Relaxed structures: CaBiSe2Br

Biaxial strain was applied to CaBiSe2Br in the (001) plane. Positive strain is tensile. Indices refer to the conventional cell of the ordered crystal (C2/m). The atoms and the rest of the lattice relaxed, so that the only stress is the imposed one.

CaBiSe2Br (C2/m), -1.5% biaxial strain in the (001) plane, relaxed in r2SCAN (VASP):
{"group": "C2/m", "cell": {"a": 13.734, "b": 4.114, "c": 10.658, "beta": 92.09}, "sites": [["Bi", "4i", 0.2202, 0.5, 0.1847], ["Br", "4i", 0.1311, 0.5, 0.5907], ["Ca", "2a", 0, 0, 0], ["Ca", "2c", 0, 0, 0.5], ["Se", "4i", 0.0922, 0, 0.2498], ["Se", "4i", 0.1428, 0.5, 0.9451]]}

CaBiSe2Br (C2/m), -1.5% biaxial strain in the (001) plane, relaxed in PBEsol (VASP):
{"group": "C2/m", "cell": {"a": 13.534, "b": 4.065, "c": 10.505, "beta": 92.79}, "sites": [["Bi", "4i", 0.2237, 0.5, 0.187], ["Br", "4i", 0.1323, 0.5, 0.5951], ["Ca", "2a", 0, 0, 0], ["Ca", "2c", 0, 0, 0.5], ["Se", "4i", 0.0924, 0, 0.2518], ["Se", "4i", 0.1428, 0.5, 0.9431]]}

CaBiSe2Br (C2/m), -0.75% biaxial strain in the (001) plane, relaxed in r2SCAN (VASP):
{"group": "C2/m", "cell": {"a": 13.839, "b": 4.145, "c": 10.608, "beta": 92.03}, "sites": [["Bi", "4i", 0.2201, 0.5, 0.1845], ["Br", "4i", 0.1295, 0.5, 0.5908], ["Ca", "2a", 0, 0, 0], ["Ca", "2c", 0, 0, 0.5], ["Se", "4i", 0.0937, 0, 0.2497], ["Se", "4i", 0.1426, 0.5, 0.9447]]}

CaBiSe2Br (C2/m), -0.75% biaxial strain in the (001) plane, relaxed in PBEsol (VASP):
{"group": "C2/m", "cell": {"a": 13.637, "b": 4.096, "c": 10.451, "beta": 92.74}, "sites": [["Bi", "4i", 0.2237, 0.5, 0.1867], ["Br", "4i", 0.1306, 0.5, 0.5951], ["Ca", "2a", 0, 0, 0], ["Ca", "2c", 0, 0, 0.5], ["Se", "4i", 0.0942, 0, 0.2519], ["Se", "4i", 0.1427, 0.5, 0.9426]]}

CaBiSe2Br (C2/m), +0.75% biaxial strain in the (001) plane, relaxed in r2SCAN (VASP):
{"group": "C2/m", "cell": {"a": 14.048, "b": 4.208, "c": 10.517, "beta": 91.81}, "sites": [["Bi", "4i", 0.2195, 0.5, 0.1839], ["Br", "4i", 0.1261, 0.5, 0.5909], ["Ca", "2a", 0, 0, 0], ["Ca", "2c", 0, 0, 0.5], ["Se", "4i", 0.0965, 0, 0.2496], ["Se", "4i", 0.1424, 0.5, 0.9437]]}

CaBiSe2Br (C2/m), +0.75% biaxial strain in the (001) plane, relaxed in PBEsol (VASP):
{"group": "C2/m", "cell": {"a": 13.843, "b": 4.158, "c": 10.345, "beta": 92.56}, "sites": [["Bi", "4i", 0.2237, 0.5, 0.1864], ["Br", "4i", 0.1274, 0.5, 0.5949], ["Ca", "2a", 0, 0, 0], ["Ca", "2c", 0, 0, 0.5], ["Se", "4i", 0.0975, 0, 0.2519], ["Se", "4i", 0.1426, 0.5, 0.9416]]}

CaBiSe2Br (C2/m), +1.5% biaxial strain in the (001) plane, relaxed in r2SCAN (VASP):
{"group": "C2/m", "cell": {"a": 14.153, "b": 4.239, "c": 10.472, "beta": 91.67}, "sites": [["Bi", "4i", 0.2191, 0.5, 0.1836], ["Br", "4i", 0.1245, 0.5, 0.5907], ["Ca", "2a", 0, 0, 0], ["Ca", "2c", 0, 0, 0.5], ["Se", "4i", 0.0977, 0, 0.2494], ["Se", "4i", 0.1424, 0.5, 0.9432]]}

CaBiSe2Br (C2/m), +1.5% biaxial strain in the (001) plane, relaxed in PBEsol (VASP):
{"group": "C2/m", "cell": {"a": 13.946, "b": 4.189, "c": 10.293, "beta": 92.44}, "sites": [["Bi", "4i", 0.2236, 0.5, 0.1863], ["Br", "4i", 0.1256, 0.5, 0.5949], ["Ca", "2a", 0, 0, 0], ["Ca", "2c", 0, 0, 0.5], ["Se", "4i", 0.099, 0, 0.2518], ["Se", "4i", 0.1426, 0.5, 0.9412]]}

CaBiSe2Br (C2/m), +1.5% biaxial strain in the (001) plane, other dimensions held, relaxed in r2SCAN (VASP):
{"group": "C2/m", "cell": {"a": 14.152, "b": 4.239, "c": 10.562, "beta": 91.96}, "sites": [["Bi", "4i", 0.2187, 0.5, 0.1824], ["Br", "4i", 0.1239, 0.5, 0.5917], ["Ca", "2a", 0, 0, 0], ["Ca", "2c", 0, 0, 0.5], ["Se", "4i", 0.0977, 0, 0.2489], ["Se", "4i", 0.142, 0.5, 0.9436]]}

CaBiSe2Br (C2/m), +1.5% biaxial strain in the (001) plane, other dimensions held, relaxed in PBEsol (VASP):
{"group": "C2/m", "cell": {"a": 13.946, "b": 4.189, "c": 10.399, "beta": 92.7}, "sites": [["Bi", "4i", 0.2231, 0.5, 0.1847], ["Br", "4i", 0.1246, 0.5, 0.5968], ["Ca", "2a", 0, 0, 0], ["Ca", "2c", 0, 0, 0.5], ["Se", "4i", 0.099, 0, 0.2512], ["Se", "4i", 0.1423, 0.5, 0.9415]]}
